Relaxed structures from a DFT study of the aqueous cleavage of the Ge-H bond of GeH(GeH3)F-H (a cluster model of germanium) by F⁻; 3 further explicit waters

They can include metastable forms and fragments. Learned potentials proposed many of the starting structures.

The reactants' complex (2 F, 2 Ge, 11 H and 3 O atoms, charge -1, singlet), relaxed in B3LYP-D4 in a continuum of water:
18
pbc="F F F"
F -0.928 1.464 0.792
Ge -0.607 0.058 1.931
Ge 1.803 -0.294 1.864
H -1.172 0.604 3.254
F -0.418 -0.165 -2.777
O 0.988 1.544 -1.372
O 0.039 -2.294 -1.375
O -2.526 0.722 -1.505
H -1.501 -1.041 1.337
H 2.202 -1.085 3.123
H 2.192 -1.087 0.606
H 2.498 1.077 1.863
H 0.486 0.897 -1.938
H 0.425 1.643 -0.586
H -0.13 -1.472 -1.917
H 0.523 -1.979 -0.597
H -2.122 1.036 -0.678
H -1.752 0.372 -2.023

The products' complex (2 F, 2 Ge, 11 H and 3 O atoms, charge -1, singlet), relaxed in B3LYP-D4 in a continuum of water:
18
pbc="F F F"
F -2.108 -0.185 0.559
Ge -0.911 1.366 0.286
Ge 0.789 0.39 1.733
H 2.321 0.76 -1.478
F 0.203 2.88 -0.179
O -0.898 0.879 -1.487
O -1.068 -2.616 0.531
O 0.135 -1.684 -1.867
H -2.069 2.295 0.691
H 0.146 -0.468 2.841
H 1.719 -0.509 0.896
H 1.639 1.496 2.391
H 2.776 1.118 -1.971
H -0.357 1.526 -1.968
H -0.428 -2.647 1.258
H -1.479 -1.718 0.6
H -0.208 -2.124 -1.06
H -0.201 -0.762 -1.776

An intermediate (2 F, 2 Ge, 11 H and 3 O atoms, charge -1, singlet), relaxed in B3LYP-D4 in a continuum of water:
18
pbc="F F F"
F 1.772 1.554 -1.166
Ge 1.244 -0.374 -1.011
Ge 1.319 -0.313 1.419
H 2.488 -0.805 -1.804
F 0.625 -2.294 -0.893
O -0.338 2.671 0.004
O -2.432 0.757 0.178
O -1.895 -2.017 -0.137
H -0.024 -0.056 -1.814
H 1.836 1.039 1.953
H -0.079 -0.569 2.015
H 2.259 -1.427 1.933
H 0.481 2.328 -0.432
H -0.066 2.871 0.912
H -0.967 -2.185 -0.442
H -1.632 1.319 0.097
H -2.137 -0.171 0.052
H -2.456 -2.327 -0.864

An intermediate (2 F, 2 Ge, 11 H and 3 O atoms, charge -1, singlet), relaxed in B3LYP-D4 in a continuum of water:
18
pbc="F F F"
F -3.367 -1.503 -0.154
Ge -1.947 -0.425 -0.739
Ge -1.179 0.416 1.41
H -2.773 0.498 -1.645
F 2.122 0.047 -0.931
O 1.561 -2.389 -0.195
O 2.641 1.461 1.191
O -0.137 0.91 -1.706
H -1.159 -1.527 -1.459
H 0.122 -0.291 1.832
H -2.254 0.16 2.485
H -0.913 1.93 1.317
H 0.598 -2.453 -0.28
H 1.772 -1.457 -0.477
H 2.441 0.913 0.382
H 1.896 1.286 1.786
H 0.77 0.59 -1.397
H -0.195 1.834 -1.42
